Relaxed structures: Fm-3m BaF2(110) on Fm-3m PbS(100)

2 cells of BaF2(110) on 3 of PbS(100), with [1-10] along [011]; the film is strained by +2.4% and −3.4% in the plane and +0.3% along its normal. The learned potential PET-MAD placed the film on the substrate, for up to three pairs of terminations. DFT then relaxed up to 6 Å on each side of the interface, with the rest of the substrate held and the rest of the film rigid, and the same atoms of each slab alone.

The interface (18 Ba, 36 F, 24 Pb and 24 S atoms), relaxed in r2SCAN+rVV10:
102
Lattice="4.2033 0 0 0 12.6099 0 0 0 56" pbc="T T F"
Pb 2.106 2.104 7.45
Pb 2.106 6.307 7.45
Pb 2.106 10.511 7.45
S 0.006 0.008 7.496
S 0.006 4.211 7.496
S 0.006 8.414 7.496
S 2.107 2.099 10.227
S 2.107 6.302 10.227
S 2.107 10.505 10.227
Pb 0.003 4.201 10.271
Pb 0.003 8.404 10.271
Pb 0.003 12.607 10.271
S 0 0 13.38
Pb 2.102 2.102 13.38
S 0 4.203 13.38
Pb 2.102 6.305 13.38
S 0 8.407 13.38
Pb 2.102 10.508 13.38
Pb 0 0 16.352
S 2.102 2.102 16.352
Pb 0 4.203 16.352
S 2.102 6.305 16.352
Pb 0 8.407 16.352
S 2.102 10.508 16.352
S 0 0 19.324
Pb 2.102 2.102 19.324
S 0 4.203 19.324
Pb 2.102 6.305 19.324
S 0 8.407 19.324
Pb 2.102 10.508 19.324
Pb 0 0 22.296
S 2.102 2.102 22.296
Pb 0 4.203 22.296
S 2.102 6.305 22.296
Pb 0 8.407 22.296
S 2.102 10.508 22.296
S 4.194 0.008 25.34
Pb 2.092 2.108 25.286
S 4.194 4.196 25.338
Pb 2.093 6.376 25.36
Pb 2.093 10.445 25.363
S 4.194 8.408 25.484
Pb 4.188 0.104 28.105
Pb 4.188 4.152 28.115
S 2.092 2.09 28.177
S 2.094 6.304 28.154
S 2.094 10.475 28.162
Pb 4.187 8.443 28.554
F 4.179 0.437 31.037
F 4.179 3.883 31.022
F 4.179 6.964 31.048
F 4.18 9.962 31.034
Ba 2.078 5.394 31.193
Ba 2.078 11.539 31.174
Ba 4.176 2.158 33.11
F 2.075 0.555 33.239
F 2.074 3.762 33.243
Ba 4.176 8.472 33.24
F 2.075 6.878 33.301
F 2.075 10.066 33.291
F 4.174 0.641 35.398
F 4.173 3.685 35.398
F 4.174 6.907 35.437
F 4.173 10.029 35.436
Ba 2.071 5.29 35.453
Ba 2.071 11.646 35.451
F 2.071 0.564 37.621
Ba 4.171 2.163 37.621
F 2.069 3.761 37.62
F 2.071 6.869 37.621
Ba 4.171 8.468 37.621
F 2.069 10.066 37.62
F 4.17 0.609 39.804
F 4.173 3.717 39.805
Ba 2.07 5.315 39.804
F 4.17 6.914 39.804
F 4.173 10.022 39.805
Ba 2.07 11.62 39.804
F 2.071 0.564 41.988
Ba 4.171 2.163 41.988
F 2.069 3.761 41.987
F 2.071 6.869 41.988
Ba 4.171 8.468 41.988
F 2.069 10.066 41.987
F 4.171 0.623 44.193
F 4.172 3.702 44.193
Ba 2.068 5.315 44.157
F 4.171 6.928 44.193
F 4.172 10.007 44.193
Ba 2.068 11.62 44.157
F 2.07 0.547 46.355
Ba 4.169 2.163 46.447
F 2.068 3.779 46.356
F 2.07 6.852 46.355
Ba 4.169 8.468 46.447
F 2.068 10.084 46.356
Ba 2.07 5.314 48.427
Ba 2.07 11.619 48.427
F 4.172 0.497 48.525
F 4.174 3.827 48.534
F 4.172 6.802 48.525
F 4.174 10.132 48.534

The strained slab of Fm-3m BaF2(110) alone (18 Ba and 36 F atoms), relaxed in r2SCAN+rVV10:
54
Lattice="4.2033 0 0 0 12.6099 0 0 0 30.72" pbc="T T F"
F 4.16 0.5 6.638
F 4.161 3.827 6.628
F 4.16 6.805 6.637
F 4.161 10.134 6.628
Ba 2.057 5.316 6.738
Ba 2.057 11.622 6.738
Ba 4.157 2.165 8.717
Ba 4.156 8.47 8.714
F 2.057 0.551 8.81
F 2.056 3.781 8.81
F 2.057 6.856 8.809
F 2.055 10.086 8.809
F 4.158 0.625 10.974
F 4.159 3.703 10.975
Ba 2.054 5.317 11.009
F 4.158 6.93 10.974
F 4.159 10.008 10.975
Ba 2.055 11.622 11.009
F 2.058 0.565 13.179
Ba 4.159 2.163 13.178
F 2.056 3.762 13.178
F 2.058 6.87 13.179
Ba 4.159 8.468 13.178
F 2.056 10.067 13.178
F 4.158 0.609 15.362
F 4.16 3.717 15.362
Ba 2.057 5.316 15.362
F 4.158 6.914 15.362
F 4.16 10.022 15.362
Ba 2.057 11.621 15.362
F 2.058 0.565 17.546
Ba 4.159 2.163 17.545
F 2.056 3.762 17.545
F 2.058 6.87 17.546
Ba 4.159 8.468 17.545
F 2.056 10.067 17.545
Ba 2.056 5.316 19.715
Ba 2.056 11.621 19.715
F 4.159 0.623 19.75
F 4.159 3.702 19.75
F 4.159 6.928 19.75
F 4.159 10.007 19.75
F 2.058 0.548 21.913
F 2.056 3.78 21.914
F 2.058 6.853 21.913
F 2.056 10.085 21.914
Ba 4.156 2.164 22.005
Ba 4.156 8.469 22.005
Ba 2.057 5.315 23.984
Ba 2.057 11.62 23.984
F 4.16 0.497 24.082
F 4.162 3.827 24.092
F 4.16 6.803 24.082
F 4.162 10.132 24.092
